Relaxed crystal structures

Sc2Mg3Si3 (P63/mcm), relaxed in r2SCAN:
{"group": "P6_3/mcm", "cell": {"a": 7.669, "c": 6.204}, "sites": [["Sc", "4d", "1/3", "2/3", 0], ["Mg", "6g", 0.2606, 0, 0.25], ["Si", "6g", 0.6146, 0, 0.25]]}

Sc2Mg3Sn3 (P63/mcm), relaxed in r2SCAN:
{"group": "P6_3/mcm", "cell": {"a": 8.275, "c": 6.501}, "sites": [["Sc", "4d", "1/3", "2/3", 0], ["Mg", "6g", 0.2706, 0, 0.25], ["Sn", "6g", 0.6211, 0, 0.25]]}

Sc2Mg3Pb3 (P63/mcm), relaxed in r2SCAN:
{"group": "P6_3/mcm", "cell": {"a": 8.373, "c": 6.609}, "sites": [["Sc", "4d", "1/3", "2/3", 0], ["Mg", "6g", 0.2692, 0, 0.25], ["Pb", "6g", 0.6215, 0, 0.25]]}

Y2Mg3Pb3 (P63/mcm), relaxed in r2SCAN:
{"group": "P6_3/mcm", "cell": {"a": 8.507, "c": 7.142}, "sites": [["Y", "4d", "1/3", "2/3", 0], ["Mg", "6g", 0.2817, 0, 0.25], ["Pb", "6g", 0.632, 0, 0.25]]}

Lu2Mg3Pb3 (P63/mcm), relaxed in r2SCAN:
{"group": "P6_3/mcm", "cell": {"a": 8.464, "c": 6.875}, "sites": [["Lu", "4d", "1/3", "2/3", 0], ["Mg", "6g", 0.2803, 0, 0.25], ["Pb", "6g", 0.6302, 0, 0.25]]}

Ca3Sc2Sn3 (P63/mcm), relaxed in r2SCAN:
{"group": "P6_3/mcm", "cell": {"a": 8.913, "c": 6.522}, "sites": [["Sc", "4d", "1/3", "2/3", 0], ["Ca", "6g", 0.2591, 0, 0.25], ["Sn", "6g", 0.6059, 0, 0.25]]}

Sc2Cd3Sn3 (P63/mcm), relaxed in r2SCAN:
{"group": "P6_3/mcm", "cell": {"a": 8.261, "c": 6.596}, "sites": [["Sc", "4d", "1/3", "2/3", 0], ["Cd", "6g", 0.2227, 0, 0.25], ["Sn", "6g", 0.6021, 0, 0.25]]}

Li3Sc2Sn3 (P63/mcm), relaxed in r2SCAN:
{"group": "P6_3/mcm", "cell": {"a": 8.287, "c": 6.259}, "sites": [["Sc", "4d", "1/3", "2/3", 0], ["Li", "6g", 0.266, 0, 0.25], ["Sn", "6g", 0.6093, 0, 0.25]]}

Mg5Al3 (P63/mcm), relaxed in r2SCAN:
{"group": "P6_3/mcm", "cell": {"a": 8.295, "c": 5.532}, "sites": [["Mg", "4d", "1/3", "2/3", 0], ["Mg", "6g", 0.2351, 0, 0.25], ["Al", "6g", 0.5918, 0, 0.25]]}

Cr5Ge3 (Cc), relaxed in r2SCAN:
{"group": "Cc", "cell": {"a": 12.659, "b": 7.442, "c": 5.035, "beta": 90.53}, "sites": [["Cr", "4a", 0, 0.0106, 0], ["Cr", "4a", 0.0529, 0.3959, 0.2474], ["Cr", "4a", 0.1666, 0.2577, 0.7574], ["Cr", "4a", 0.2771, 0.3889, 0.2787], ["Cr", "4a", 0.3316, 0.0135, 0.5001], ["Ge", "4a", 0.163, 0.1099, 0.2589], ["Ge", "4a", 0.3644, 0.3042, 0.7718], ["Ge", "4a", 0.4674, 0.2032, 0.2361]]}

Mg5Tl3 (P63/mcm), relaxed in r2SCAN:
{"group": "P6_3/mcm", "cell": {"a": 8.532, "c": 6.074}, "sites": [["Mg", "4d", "1/3", "2/3", 0], ["Mg", "6g", 0.2559, 0, 0.25], ["Tl", "6g", 0.615, 0, 0.25]]}

Sr3Ca2Pb3 (P63/mcm), relaxed in r2SCAN:
{"group": "P6_3/mcm", "cell": {"a": 9.818, "c": 7.067}, "sites": [["Ca", "4d", "1/3", "2/3", 0], ["Sr", "6g", 0.2726, 0, 0.25], ["Pb", "6g", 0.6114, 0, 0.25]]}
